Relaxed surfaces of IrSn6Ga23O48 (P1)

Miller indices refer to the conventional cell with roughly a = 7.6 Å, b = 9.3 Å, c = 19.2 Å, alpha = 90.0°, beta = 116.0°, gamma = 52.6°. A slab's termination, or an adsorbate's site, needn't be the most stable one. Unless it was free, the lattice is the bulk crystal's, which may come from another functional.

A (10-2) slab (46 Ga, 2 Ir, 96 O and 12 Sn atoms), relaxed in r2SCAN with the first 67 atoms held:
156
Lattice="9.2873 0 0 -0.0125 16.148 0 0 0 26.7638" pbc="T T F"
O 0.001 1.871 11.063
O 3.108 1.885 11.052
O 6.183 1.89 11.054
Ga 1.558 2.978 11.291
Ga 4.643 3.029 11.297
Ga 7.733 2.981 11.296
Ga -0.003 11.107 11.251
Ga 3.082 11.108 11.254
Ga 6.176 11.14 11.265
O 1.536 12.54 11.344
O 4.635 12.531 11.344
O 7.724 12.535 11.341
O 3.123 4.433 11.404
O 6.179 4.449 11.4
O 9.274 4.373 11.405
O 6.182 7.53 11.565
O 3.095 7.557 11.594
O 0.001 7.733 11.634
O 1.537 15.594 11.602
O 4.633 15.587 11.604
O 7.726 15.588 11.601
Sn 0.012 6.003 12.53
Ga 3.145 5.963 12.488
Ga 6.142 5.957 12.51
Ga 1.537 13.982 12.523
Ga 4.633 13.975 12.528
Ga 7.728 13.976 12.526
O 1.55 2.843 13.229
O 4.647 2.838 13.234
O 7.741 2.84 13.233
O 3.094 10.896 13.198
O 6.182 10.911 13.198
O 9.264 10.893 13.193
O 4.641 5.846 13.531
O -0.01 13.898 13.492
O 3.084 13.896 13.494
O 6.181 13.895 13.497
O 1.653 5.839 13.569
O 7.647 5.852 13.571
Ga 0.003 2.713 14.208
Ga 3.098 2.727 14.202
Ga 6.194 2.721 14.204
Ga 1.534 10.802 14.151
Ga 4.644 10.784 14.185
Ga 7.718 10.776 14.189
O 0.004 1.116 15.121
O 3.095 1.131 15.125
O 6.197 1.125 15.124
O 1.529 9.182 15.069
O 4.648 9.175 15.091
O 7.72 9.155 15.079
O 1.535 12.263 15.329
O 4.624 12.276 15.328
O 7.743 12.273 15.326
O 0.008 4.188 15.365
O 3.104 4.179 15.394
O 6.187 4.169 15.396
Ga 4.654 5.584 15.445
Ga 6.183 13.649 15.43
Ga 3.087 13.651 15.425
Ga 9.276 13.651 15.423
Ga 1.568 5.581 15.526
Ga 7.71 5.61 15.535
O 0.004 6.722 15.647
O 1.538 14.803 15.66
O 4.634 14.806 15.659
O 7.729 14.805 15.663
O 0.001 2.408 7.208
O 3.099 2.379 7.196
O 6.191 2.389 7.2
O 4.611 10.417 7.169
O 7.735 10.407 7.177
O 1.534 10.485 7.159
Ga 1.552 2.185 8.014
Ga 4.644 2.194 8.024
Ga 7.738 2.187 8.016
Ga 0.004 10.24 7.998
Ga 3.062 10.232 8.002
Ga 6.17 10.262 7.969
O 1.549 0.591 9.086
O 4.646 0.585 9.083
O 7.739 0.591 9.087
O 3.051 8.649 9.07
O 0.02 8.664 9.077
O 6.161 8.662 9.051
O 3.09 11.761 9.289
O 6.176 11.757 9.282
O 9.269 11.762 9.289
O 1.549 3.661 9.357
O 4.644 3.664 9.351
O 7.741 3.667 9.354
Ga 0.006 4.95 9.498
Ga 3.086 4.988 9.547
Ga 6.184 4.964 9.539
O 4.64 6.149 9.512
Ga 1.537 13.025 9.476
Ga 4.629 13.034 9.476
Ga 7.728 13.032 9.477
O -0.01 14.231 9.471
O 3.082 14.233 9.476
O 6.18 14.232 9.475
O 1.52 6.143 9.639
O 7.756 6.147 9.584
Sn 7.731 8.151 10.223
Ir 1.541 8.118 10.306
Sn 4.6 8.121 10.257
Sn -0.011 16.136 10.272
Sn 3.087 16.144 10.274
Sn 6.178 16.145 10.277
O 1.544 10.026 11.009
O 4.641 10.013 11.045
O 7.713 10.025 11.036
O 3.123 6.681 15.777
O 6.162 6.675 15.809
Sn 1.55 0.52 16.431
Sn 4.647 0.517 16.426
Sn 7.743 0.519 16.432
Sn 9.247 8.644 16.396
Sn 3.099 8.658 16.359
Ir 6.188 8.651 16.391
O 4.648 2.449 17.235
O 1.54 2.468 17.24
O 7.753 2.46 17.236
Ga 0.001 3.647 17.23
Ga 3.09 3.597 17.228
Ga 6.206 3.597 17.229
O -0.002 10.559 17.203
O 3.075 10.564 17.194
O 6.19 10.573 17.15
Ga 4.645 11.724 17.181
Ga 7.723 11.728 17.185
Ga 1.537 11.753 17.193
O -0.011 13.037 17.39
O 3.088 13.038 17.388
O 6.181 13.046 17.387
O 4.639 4.887 17.515
O 7.746 4.943 17.465
O 1.554 4.957 17.459
O 1.548 8.054 17.589
O 7.723 8.065 17.62
O -0.008 16.127 17.64
O 3.085 16.13 17.638
O 6.182 16.13 17.639
O 4.645 8.2 17.653
Ga 1.501 6.509 18.683
Sn 4.661 6.536 18.737
Ga 7.787 6.516 18.676
Ga -0.011 14.514 18.704
Ga 3.087 14.514 18.702
Ga 6.182 14.516 18.703
O 1.539 14.344 19.529
O 4.634 14.359 19.534
O 7.729 14.356 19.534
O 0.001 6.317 19.577
O 6.299 6.32 19.672
O 3.005 6.366 19.657
